Relaxed structures from a DFT study of a neutral S atom on Si's site in Cl-covered Si(001)-2×1

They can include metastable forms and reference structures, such as a clean host or a free molecule. Learned potentials proposed many of the starting structures, and made any amorphous part.

A slab (Cl16H32SSi223), relaxed in r2SCAN+rVV10 with the first 64 atoms held:
272
Lattice="15.3748 0 0 0 15.3748 0 0 0 32.5" pbc="T T F"
H 1.133 1.922 6
H 2.711 1.922 6
H 4.977 1.922 6
H 6.554 1.922 6
H 8.82 1.922 6
H 10.398 1.922 6
H 12.664 1.922 6
H 14.242 1.922 6
H 1.133 5.766 6
H 2.711 5.766 6
H 4.977 5.766 6
H 6.554 5.766 6
H 8.82 5.766 6
H 10.398 5.766 6
H 12.664 5.766 6
H 14.242 5.766 6
H 1.133 9.609 6
H 2.711 9.609 6
H 4.977 9.609 6
H 6.554 9.609 6
H 8.82 9.609 6
H 10.398 9.609 6
H 12.664 9.609 6
H 14.242 9.609 6
H 1.133 13.453 6
H 2.711 13.453 6
H 4.977 13.453 6
H 6.554 13.453 6
H 8.82 13.453 6
H 10.398 13.453 6
H 12.664 13.453 6
H 14.242 13.453 6
Si 0 1.922 6.968
Si 3.844 1.922 6.968
Si 7.687 1.922 6.968
Si 11.531 1.922 6.968
Si 0 5.766 6.968
Si 3.844 5.766 6.968
Si 7.687 5.766 6.968
Si 11.531 5.766 6.968
Si 0 9.609 6.968
Si 3.844 9.609 6.968
Si 7.687 9.609 6.968
Si 11.531 9.609 6.968
Si 0 13.453 6.968
Si 3.844 13.453 6.968
Si 7.687 13.453 6.968
Si 11.531 13.453 6.968
Si 0 0 8.327
Si 3.844 0 8.327
Si 7.687 0 8.327
Si 11.531 0 8.327
Si 0 3.844 8.327
Si 3.844 3.844 8.327
Si 7.687 3.844 8.327
Si 11.531 3.844 8.327
Si 0 7.687 8.327
Si 3.844 7.687 8.327
Si 7.687 7.687 8.327
Si 11.531 7.687 8.327
Si 0 11.531 8.327
Si 3.844 11.531 8.327
Si 7.687 11.531 8.327
Si 11.531 11.531 8.327
Si 5.766 0 9.687
Si 9.608 -0.001 9.681
Si 13.453 0 9.687
Si 1.922 3.843 9.682
Si 5.765 3.843 9.687
Si 9.609 3.843 9.681
Si 13.453 3.843 9.687
Si 1.922 7.688 9.682
Si 5.766 7.688 9.687
Si 9.609 7.688 9.681
Si 13.453 7.688 9.687
Si 1.923 11.533 9.682
Si 5.766 11.531 9.687
Si 9.609 11.532 9.681
Si 13.453 11.532 9.687
Si 1.923 15.373 9.682
Si 1.923 1.92 11.037
Si 5.765 1.921 11.047
Si 9.608 1.921 11.037
Si 13.453 1.921 11.048
Si 1.923 5.766 11.037
Si 5.765 5.766 11.047
Si 9.608 5.766 11.036
Si 13.454 5.766 11.047
Si 1.923 9.611 11.037
Si 5.765 9.609 11.047
Si 9.608 9.61 11.037
Si 13.453 9.61 11.048
Si 1.926 13.453 11.042
Si 5.765 13.453 11.049
Si 9.606 13.453 11.038
Si 13.454 13.453 11.049
Si 0.007 1.92 12.4
Si 3.838 1.921 12.402
Si 7.692 1.921 12.401
Si 11.523 1.921 12.399
Si 0.008 5.765 12.399
Si 3.838 5.766 12.403
Si 7.692 5.765 12.4
Si 11.524 5.766 12.398
Si 0.007 9.611 12.4
Si 3.838 9.61 12.402
Si 7.692 9.61 12.401
Si 11.523 9.611 12.399
Si 0.008 13.453 12.403
Si 3.843 13.453 12.409
Si 7.691 13.453 12.405
Si 11.523 13.453 12.4
Si 0.012 -0.001 13.762
Si 3.839 0.003 13.767
Si 7.693 0.001 13.764
Si 11.518 0 13.759
Si 0.014 3.842 13.756
Si 3.834 3.843 13.76
Si 7.694 3.843 13.759
Si 11.52 3.844 13.756
Si 0.014 7.688 13.756
Si 3.834 7.689 13.76
Si 7.694 7.687 13.759
Si 11.52 7.688 13.756
Si 0.012 11.531 13.762
Si 3.839 11.528 13.767
Si 7.693 11.529 13.764
Si 11.518 11.532 13.759
Si 1.925 0.001 15.142
Si 5.769 0.008 15.113
Si 9.606 -0.001 15.14
Si 1.923 3.843 15.14
Si 5.764 3.843 15.101
Si 9.608 3.842 15.134
Si 13.455 3.84 15.089
Si 1.924 7.688 15.14
Si 5.764 7.688 15.101
Si 9.608 7.689 15.134
Si 13.455 7.691 15.088
Si 1.925 11.53 15.142
Si 5.769 11.524 15.113
Si 9.606 11.532 15.14
Si 13.45 11.535 15.095
Si 13.45 15.371 15.095
Si 13.455 1.92 16.44
Si 5.754 5.766 16.449
Si 13.464 5.766 16.431
Si 13.455 9.611 16.44
Si 1.929 1.923 16.509
Si 5.769 1.934 16.47
Si 9.605 1.924 16.505
Si 1.928 5.766 16.507
Si 9.605 5.766 16.498
Si 1.929 9.608 16.509
Si 5.769 9.598 16.47
Si 9.605 9.608 16.506
Si 1.921 13.453 16.508
Si 5.76 13.453 16.455
Si 9.603 13.453 16.509
Si 13.446 13.453 16.452
Si 11.56 1.913 17.824
Si 15.344 1.915 17.828
Si 7.65 5.766 17.826
Si 11.569 5.766 17.808
Si 15.346 5.766 17.828
Si 11.56 9.618 17.824
Si 15.345 9.616 17.827
Si 3.869 13.453 17.843
Si 7.651 13.453 17.84
Si 11.552 13.453 17.841
Si 15.341 13.452 17.833
Si 3.874 1.934 17.855
Si 7.669 1.932 17.86
Si 3.872 5.766 17.851
Si 3.874 9.597 17.855
Si 7.669 9.599 17.86
Si 3.882 0.003 19.2
Si 7.63 0 19.202
Si 11.569 0.004 19.198
Si 11.61 3.847 19.166
Si 15.34 3.837 19.177
Si 3.898 3.855 19.224
Si 7.627 3.874 19.218
Si 3.898 7.676 19.224
Si 7.626 7.657 19.218
Si 11.61 7.684 19.166
Si 15.34 7.694 19.177
Si 3.883 11.528 19.2
Si 7.63 11.531 19.202
Si 11.569 11.527 19.198
Si 15.326 11.533 19.193
Si 15.325 15.372 19.193
Si 9.642 3.841 20.407
Si 9.642 7.69 20.408
Si 1.913 0.002 20.463
Si 9.598 0.019 20.457
Si 1.911 3.848 20.465
Si 1.911 7.684 20.465
Si 1.914 11.53 20.463
Si 9.598 11.512 20.458
Si 13.469 3.832 20.627
Si 13.469 7.699 20.627
Si 13.448 11.533 20.642
Si 13.448 15.372 20.641
Si 5.753 0.007 20.653
Si 5.77 3.878 20.691
Si 5.77 7.653 20.692
Si 5.754 11.524 20.653
S 9.634 5.766 21.658
Si 1.906 1.924 21.79
Si 9.575 1.952 21.804
Si 1.85 5.766 21.794
Si 1.906 9.608 21.79
Si 9.575 9.58 21.804
Si 1.915 13.453 21.788
Si 9.609 13.453 21.783
Si 5.756 1.93 22.045
Si 13.443 1.92 22.03
Si 13.427 5.766 21.991
Si 5.756 9.601 22.045
Si 13.442 9.611 22.03
Si 5.753 13.453 22.034
Si 13.441 13.453 22.04
Si 5.8 5.765 22.137
Si 11.353 5.766 23.141
Si 3.709 5.765 23.232
Si 0.08 1.923 23.279
Si 3.73 1.931 23.278
Si 11.414 1.927 23.257
Si 7.76 1.966 23.305
Si 0.035 5.766 23.3
Si 0.081 9.608 23.279
Si 3.73 9.601 23.278
Si 7.76 9.565 23.306
Si 11.414 9.605 23.257
Si 0.088 13.453 23.273
Si 3.737 13.453 23.282
Si 7.778 13.453 23.255
Si 11.425 13.453 23.288
Si 6.973 5.765 24.198
Si 10.726 3.855 24.393
Si 10.725 7.676 24.394
Si 0.7 -0.001 24.489
Si 3.118 0.005 24.49
Si 8.376 0.005 24.471
Si 10.791 0.012 24.485
Si 0.696 3.843 24.498
Si 3.115 3.862 24.48
Si 0.696 7.688 24.499
Si 3.115 7.669 24.48
Si 0.7 11.531 24.489
Si 3.118 11.526 24.49
Si 8.376 11.527 24.471
Si 10.791 11.52 24.485
Si 8.318 3.873 24.591
Si 8.318 7.658 24.591
Cl 11.681 4.01 26.212
Cl 11.68 7.522 26.212
Cl 3.814 0.004 26.426
Cl 11.496 0.045 26.418
Cl 0.025 3.828 26.443
Cl 3.825 3.846 26.41
Cl 0.025 7.703 26.443
Cl 3.824 7.686 26.41
Cl 3.813 11.528 26.426
Cl 11.496 11.486 26.418
Cl 15.362 11.538 26.419
Cl 7.645 11.599 26.392
Cl 7.645 15.307 26.392
Cl 15.362 15.369 26.419
Cl 8.07 3.478 26.614
Cl 8.068 8.053 26.614

A slab (Cl16H32SSi223), relaxed in r2SCAN+rVV10 with the first 64 atoms held:
272
Lattice="15.3748 0 0 0 15.3748 0 0 0 32.5" pbc="T T F"
H 1.133 1.922 6
H 2.711 1.922 6
H 4.977 1.922 6
H 6.554 1.922 6
H 8.82 1.922 6
H 10.398 1.922 6
H 12.664 1.922 6
H 14.242 1.922 6
H 1.133 5.766 6
H 2.711 5.766 6
H 4.977 5.766 6
H 6.554 5.766 6
H 8.82 5.766 6
H 10.398 5.766 6
H 12.664 5.766 6
H 14.242 5.766 6
H 1.133 9.609 6
H 2.711 9.609 6
H 4.977 9.609 6
H 6.554 9.609 6
H 8.82 9.609 6
H 10.398 9.609 6
H 12.664 9.609 6
H 14.242 9.609 6
H 1.133 13.453 6
H 2.711 13.453 6
H 4.977 13.453 6
H 6.554 13.453 6
H 8.82 13.453 6
H 10.398 13.453 6
H 12.664 13.453 6
H 14.242 13.453 6
Si 0 1.922 6.968
Si 3.844 1.922 6.968
Si 7.687 1.922 6.968
Si 11.531 1.922 6.968
Si 0 5.766 6.968
Si 3.844 5.766 6.968
Si 7.687 5.766 6.968
Si 11.531 5.766 6.968
Si 0 9.609 6.968
Si 3.844 9.609 6.968
Si 7.687 9.609 6.968
Si 11.531 9.609 6.968
Si 0 13.453 6.968
Si 3.844 13.453 6.968
Si 7.687 13.453 6.968
Si 11.531 13.453 6.968
Si 0 0 8.327
Si 3.844 0 8.327
Si 7.687 0 8.327
Si 11.531 0 8.327
Si 0 3.844 8.327
Si 3.844 3.844 8.327
Si 7.687 3.844 8.327
Si 11.531 3.844 8.327
Si 0 7.687 8.327
Si 3.844 7.687 8.327
Si 7.687 7.687 8.327
Si 11.531 7.687 8.327
Si 0 11.531 8.327
Si 3.844 11.531 8.327
Si 7.687 11.531 8.327
Si 11.531 11.531 8.327
Si 1.921 0 9.681
Si 5.766 0 9.686
Si 9.61 0 9.681
Si 13.453 0.001 9.684
Si 1.922 3.843 9.682
Si 5.766 3.843 9.687
Si 9.61 3.843 9.682
Si 13.453 3.844 9.688
Si 1.922 7.687 9.682
Si 5.766 7.687 9.687
Si 9.609 7.687 9.682
Si 13.453 7.687 9.687
Si 1.922 11.531 9.682
Si 5.766 11.532 9.687
Si 9.61 11.531 9.682
Si 13.453 11.531 9.688
Si 1.921 1.921 11.038
Si 5.766 1.921 11.048
Si 9.61 1.921 11.038
Si 13.453 1.921 11.047
Si 1.921 5.765 11.038
Si 5.766 5.765 11.048
Si 9.61 5.765 11.038
Si 13.453 5.765 11.049
Si 1.921 9.609 11.038
Si 5.766 9.609 11.047
Si 9.61 9.609 11.038
Si 13.453 9.609 11.049
Si 1.92 13.453 11.037
Si 5.765 13.454 11.048
Si 9.611 13.453 11.037
Si 13.452 13.456 11.045
Si 0.005 1.921 12.402
Si 3.837 1.921 12.401
Si 7.695 1.92 12.401
Si 11.527 1.922 12.402
Si 0.006 5.765 12.403
Si 3.837 5.764 12.401
Si 7.694 5.764 12.401
Si 11.525 5.765 12.403
Si 0.006 9.608 12.403
Si 3.837 9.61 12.401
Si 7.694 9.609 12.401
Si 11.525 9.609 12.403
Si 0.003 13.454 12.4
Si 3.836 13.455 12.4
Si 7.695 13.454 12.4
Si 11.527 13.455 12.401
Si 0.009 -0.001 13.762
Si 3.834 0 13.761
Si 7.697 -0.001 13.761
Si 11.522 0.001 13.762
Si 0.009 3.842 13.762
Si 3.832 3.842 13.759
Si 7.699 3.841 13.759
Si 11.523 3.843 13.761
Si 0.011 7.686 13.763
Si 3.833 7.687 13.758
Si 7.698 7.686 13.758
Si 11.52 7.687 13.764
Si 0.006 11.533 13.758
Si 3.831 11.533 13.757
Si 7.699 11.533 13.757
Si 11.525 11.533 13.758
Si 1.922 0 15.142
Si 5.766 0 15.099
Si 9.609 0.001 15.142
Si 13.453 -0.001 15.101
Si 1.921 3.841 15.14
Si 5.766 3.837 15.094
Si 9.61 3.841 15.14
Si 13.453 3.843 15.103
Si 1.925 7.686 15.143
Si 5.766 7.687 15.095
Si 9.606 7.686 15.143
Si 13.453 7.686 15.103
Si 1.918 11.535 15.134
Si 5.766 11.537 15.091
Si 9.612 11.535 15.134
Si 13.453 11.528 15.102
Si 5.766 5.759 16.439
Si 5.765 9.616 16.435
Si 5.765 13.453 16.45
Si 1.923 1.922 16.511
Si 5.766 1.921 16.452
Si 9.608 1.921 16.511
Si 13.453 1.921 16.453
Si 1.922 5.765 16.511
Si 9.609 5.765 16.512
Si 13.453 5.765 16.456
Si 1.917 9.612 16.503
Si 9.612 9.611 16.504
Si 13.452 9.606 16.456
Si 1.922 13.453 16.507
Si 9.609 13.452 16.508
Si 13.453 13.451 16.452
Si 3.876 1.922 17.842
Si 7.655 1.922 17.841
Si 11.561 1.92 17.842
Si 15.345 1.921 17.841
Si 3.882 5.753 17.829
Si 7.65 5.754 17.829
Si 11.559 5.762 17.844
Si 15.348 5.763 17.845
Si 3.876 9.627 17.818
Si 7.653 9.627 17.82
Si 11.557 9.604 17.843
Si 15.348 9.605 17.843
Si 11.56 13.449 17.839
Si 3.875 13.456 17.838
Si 7.656 13.456 17.838
Si 15.345 13.45 17.84
Si 3.821 7.697 19.109
Si 7.709 7.697 19.109
Si 3.891 0 19.201
Si 7.64 0 19.201
Si 3.895 3.844 19.201
Si 7.636 3.844 19.2
Si 11.575 3.84 19.204
Si 15.331 3.841 19.203
Si 11.565 7.682 19.204
Si 15.34 7.684 19.204
Si 3.89 11.532 19.193
Si 7.641 11.533 19.194
Si 11.576 11.527 19.199
Si 15.33 11.528 19.2
Si 11.575 15.371 19.198
Si 15.33 15.372 19.198
Si 1.923 -0.001 20.464
Si 1.925 3.844 20.467
Si 9.605 3.843 20.467
Si 1.938 7.683 20.472
Si 9.592 7.682 20.473
Si 1.924 11.526 20.462
Si 9.607 11.526 20.462
Si 9.609 15.373 20.464
S 5.765 7.691 20.628
Si 13.453 7.682 20.65
Si 5.765 11.513 20.64
Si 13.453 11.526 20.649
Si 13.453 15.368 20.646
Si 13.453 3.839 20.652
Si 5.766 3.852 20.655
Si 5.766 15.369 20.653
Si 1.924 1.921 21.794
Si 9.609 1.92 21.793
Si 1.926 5.762 21.8
Si 9.605 5.761 21.802
Si 1.922 9.605 21.793
Si 9.61 9.604 21.793
Si 1.922 13.448 21.789
Si 9.608 13.448 21.789
Si 5.767 1.927 22.047
Si 13.453 1.912 22.039
Si 13.453 5.762 22.045
Si 13.453 9.603 22.041
Si 5.764 13.432 22.038
Si 13.453 13.447 22.041
Si 5.767 9.671 22.106
Si 5.765 5.655 22.164
Si 0.095 1.913 23.279
Si 3.748 1.921 23.285
Si 7.786 1.919 23.285
Si 11.437 1.913 23.28
Si 0.096 5.758 23.286
Si 3.733 5.755 23.31
Si 7.798 5.753 23.311
Si 11.435 5.758 23.286
Si 0.096 9.601 23.282
Si 3.739 9.591 23.287
Si 7.793 9.589 23.287
Si 11.435 9.601 23.283
Si 0.098 13.445 23.279
Si 3.747 13.442 23.277
Si 7.782 13.441 23.277
Si 11.432 13.445 23.279
Si 0.699 3.831 24.506
Si 3.112 3.827 24.514
Si 8.42 3.825 24.514
Si 10.834 3.831 24.506
Si 0.704 7.681 24.507
Si 3.117 7.679 24.513
Si 8.415 7.677 24.514
Si 10.828 7.68 24.507
Si 0.712 11.523 24.497
Si 3.128 11.524 24.495
Si 8.401 11.523 24.495
Si 10.819 11.523 24.497
Si 0.716 15.366 24.492
Si 3.132 15.367 24.491
Si 8.399 15.364 24.491
Si 10.815 15.366 24.493
Cl 3.824 3.83 26.445
Cl 7.708 3.828 26.445
Cl 11.56 3.838 26.433
Cl 15.347 3.84 26.433
Cl 3.835 7.692 26.442
Cl 7.698 7.691 26.443
Cl 11.548 7.687 26.436
Cl 15.359 7.688 26.437
Cl 0.001 11.524 26.429
Cl 3.841 11.52 26.425
Cl 7.688 11.521 26.425
Cl 11.53 11.523 26.429
Cl 0.01 15.368 26.427
Cl 3.838 15.363 26.425
Cl 7.691 15.362 26.424
Cl 11.52 15.366 26.427

A slab (Cl16H32SSi223), relaxed in r2SCAN+rVV10 with the first 64 atoms held:
272
Lattice="15.3748 0 0 0 15.3748 0 0 0 32.5" pbc="T T F"
H 1.133 1.922 6
H 2.711 1.922 6
H 4.977 1.922 6
H 6.554 1.922 6
H 8.82 1.922 6
H 10.398 1.922 6
H 12.664 1.922 6
H 14.242 1.922 6
H 1.133 5.766 6
H 2.711 5.766 6
H 4.977 5.766 6
H 6.554 5.766 6
H 8.82 5.766 6
H 10.398 5.766 6
H 12.664 5.766 6
H 14.242 5.766 6
H 1.133 9.609 6
H 2.711 9.609 6
H 4.977 9.609 6
H 6.554 9.609 6
H 8.82 9.609 6
H 10.398 9.609 6
H 12.664 9.609 6
H 14.242 9.609 6
H 1.133 13.453 6
H 2.711 13.453 6
H 4.977 13.453 6
H 6.554 13.453 6
H 8.82 13.453 6
H 10.398 13.453 6
H 12.664 13.453 6
H 14.242 13.453 6
Si 0 1.922 6.968
Si 3.844 1.922 6.968
Si 7.687 1.922 6.968
Si 11.531 1.922 6.968
Si 0 5.766 6.968
Si 3.844 5.766 6.968
Si 7.687 5.766 6.968
Si 11.531 5.766 6.968
Si 0 9.609 6.968
Si 3.844 9.609 6.968
Si 7.687 9.609 6.968
Si 11.531 9.609 6.968
Si 0 13.453 6.968
Si 3.844 13.453 6.968
Si 7.687 13.453 6.968
Si 11.531 13.453 6.968
Si 0 0 8.327
Si 3.844 0 8.327
Si 7.687 0 8.327
Si 11.531 0 8.327
Si 0 3.844 8.327
Si 3.844 3.844 8.327
Si 7.687 3.844 8.327
Si 11.531 3.844 8.327
Si 0 7.687 8.327
Si 3.844 7.687 8.327
Si 7.687 7.687 8.327
Si 11.531 7.687 8.327
Si 0 11.531 8.327
Si 3.844 11.531 8.327
Si 7.687 11.531 8.327
Si 11.531 11.531 8.327
Si 1.922 -0.001 9.681
Si 5.765 0 9.687
Si 9.609 0 9.681
Si 13.453 0 9.687
Si 1.922 3.845 9.682
Si 5.765 3.844 9.687
Si 9.609 3.843 9.681
Si 13.453 3.844 9.687
Si 1.922 7.688 9.681
Si 5.766 7.688 9.687
Si 9.609 7.688 9.681
Si 13.453 7.688 9.687
Si 1.922 11.53 9.682
Si 5.765 11.531 9.687
Si 9.609 11.531 9.681
Si 13.453 11.531 9.687
Si 1.922 1.923 11.036
Si 5.765 1.922 11.047
Si 9.609 1.922 11.037
Si 13.454 1.922 11.047
Si 1.922 5.767 11.039
Si 5.765 5.766 11.048
Si 9.609 5.766 11.037
Si 13.453 5.766 11.048
Si 1.922 9.609 11.039
Si 5.766 9.609 11.048
Si 9.609 9.61 11.037
Si 13.453 9.609 11.049
Si 1.921 13.451 11.037
Si 5.765 13.453 11.048
Si 9.609 13.453 11.037
Si 13.454 13.452 11.048
Si 0.008 1.923 12.401
Si 3.837 1.924 12.401
Si 7.693 1.922 12.4
Si 11.526 1.922 12.4
Si 0.005 5.767 12.403
Si 3.838 5.767 12.403
Si 7.694 5.766 12.401
Si 11.524 5.766 12.401
Si 0.006 9.608 12.403
Si 3.838 9.609 12.403
Si 7.694 9.609 12.401
Si 11.524 9.61 12.401
Si 0.006 13.45 12.402
Si 3.837 13.451 12.402
Si 7.693 13.453 12.4
Si 11.525 13.453 12.4
Si 0.011 0 13.757
Si 3.832 0 13.757
Si 7.697 0 13.757
Si 11.521 0 13.757
Si 0.01 3.846 13.761
Si 3.834 3.846 13.761
Si 7.696 3.843 13.758
Si 11.523 3.843 13.757
Si 0.007 7.688 13.764
Si 3.836 7.689 13.764
Si 7.698 7.687 13.76
Si 11.52 7.688 13.76
Si 0.008 11.528 13.763
Si 3.835 11.529 13.763
Si 7.696 11.531 13.759
Si 11.522 11.532 13.759
Si 1.922 0 15.137
Si 5.764 0 15.093
Si 9.609 0 15.135
Si 13.455 0 15.093
Si 1.922 3.846 15.141
Si 5.767 3.846 15.099
Si 9.61 3.839 15.134
Si 13.452 3.846 15.099
Si 1.922 7.688 15.142
Si 5.77 7.689 15.104
Si 9.609 7.687 15.141
Si 13.448 7.688 15.104
Si 1.922 11.531 15.141
Si 5.769 11.528 15.102
Si 9.609 11.535 15.136
Si 13.45 11.528 15.102
Si 5.762 1.921 16.442
Si 13.456 1.92 16.442
Si 5.763 13.456 16.444
Si 13.455 13.455 16.444
Si 1.922 1.922 16.506
Si 9.609 1.921 16.504
Si 1.923 5.768 16.511
Si 5.772 5.772 16.457
Si 9.61 5.759 16.501
Si 13.449 5.771 16.456
Si 1.921 9.61 16.511
Si 5.772 9.604 16.461
Si 9.609 9.615 16.504
Si 13.445 9.603 16.462
Si 1.922 13.454 16.506
Si 9.609 13.454 16.505
Si 3.874 1.922 17.834
Si 7.653 1.915 17.827
Si 11.566 1.915 17.827
Si 15.344 1.921 17.835
Si 3.878 5.768 17.84
Si 7.672 5.754 17.842
Si 11.549 5.754 17.841
Si 15.342 5.766 17.84
Si 3.876 9.612 17.841
Si 7.673 9.617 17.848
Si 11.544 9.617 17.848
Si 15.341 9.611 17.841
Si 3.875 13.455 17.835
Si 7.653 13.459 17.829
Si 11.565 13.459 17.83
Si 15.344 13.455 17.835
Si 3.889 0.001 19.195
Si 7.64 0.001 19.191
Si 11.578 0.001 19.191
Si 15.329 0.001 19.195
Si 3.887 3.843 19.194
Si 7.637 3.831 19.185
Si 11.582 3.832 19.185
Si 15.332 3.842 19.194
Si 3.898 7.691 19.195
Si 7.576 7.682 19.159
Si 11.643 7.681 19.157
Si 15.321 7.688 19.195
Si 3.887 11.535 19.196
Si 7.639 11.543 19.189
Si 11.579 11.544 19.19
Si 15.33 11.534 19.196
Si 9.609 0.009 20.446
Si 9.61 3.829 20.427
Si 9.608 11.56 20.436
Si 1.922 0.001 20.46
Si 1.922 3.844 20.462
Si 1.922 7.689 20.464
S 9.609 7.682 20.461
Si 1.921 11.534 20.463
Si 5.766 0.001 20.642
Si 13.452 0.002 20.642
Si 5.764 3.843 20.64
Si 13.455 3.843 20.64
Si 5.764 11.536 20.643
Si 13.453 11.536 20.643
Si 5.765 7.691 20.665
Si 13.453 7.689 20.665
Si 1.922 1.922 21.789
Si 9.61 1.93 21.773
Si 9.609 5.675 21.801
Si 1.922 5.766 21.789
Si 1.921 9.612 21.789
Si 9.608 9.743 21.838
Si 1.921 13.455 21.79
Si 9.608 13.463 21.777
Si 5.766 1.923 22.034
Si 13.453 1.923 22.034
Si 5.755 5.763 22.036
Si 13.462 5.763 22.037
Si 5.758 9.617 22.041
Si 13.46 9.616 22.04
Si 5.767 13.456 22.037
Si 13.45 13.456 22.037
Si 0.095 1.923 23.277
Si 3.749 1.923 23.277
Si 7.789 1.933 23.261
Si 11.43 1.932 23.262
Si 0.1 5.766 23.283
Si 3.743 5.765 23.283
Si 7.779 5.78 23.254
Si 11.439 5.778 23.255
Si 0.1 9.613 23.283
Si 3.742 9.613 23.283
Si 7.773 9.615 23.274
Si 11.444 9.613 23.271
Si 11.427 13.45 23.266
Si 0.094 13.455 23.278
Si 3.748 13.455 23.278
Si 7.79 13.451 23.267
Si 0.713 0.002 24.492
Si 3.13 0.001 24.492
Si 8.401 0.007 24.475
Si 10.817 0.006 24.475
Si 0.714 3.842 24.495
Si 3.13 3.841 24.495
Si 8.407 3.861 24.465
Si 10.809 3.86 24.464
Si 0.713 7.689 24.496
Si 3.13 7.689 24.496
Si 8.4 7.693 24.475
Si 10.817 7.692 24.475
Si 0.713 11.537 24.496
Si 3.129 11.536 24.496
Si 8.409 11.529 24.482
Si 10.811 11.527 24.482
Cl 0.008 0.002 26.426
Cl 3.835 0.001 26.426
Cl 7.693 0.016 26.408
Cl 11.525 0.014 26.408
Cl 0.008 3.843 26.429
Cl 3.835 3.842 26.429
Cl 7.67 3.863 26.393
Cl 11.544 3.86 26.393
Cl 0.005 7.688 26.429
Cl 3.838 7.689 26.429
Cl 7.697 7.687 26.408
Cl 11.522 7.687 26.407
Cl 0.008 11.535 26.429
Cl 3.835 11.534 26.429
Cl 11.55 11.548 26.41
Cl 7.673 11.553 26.411
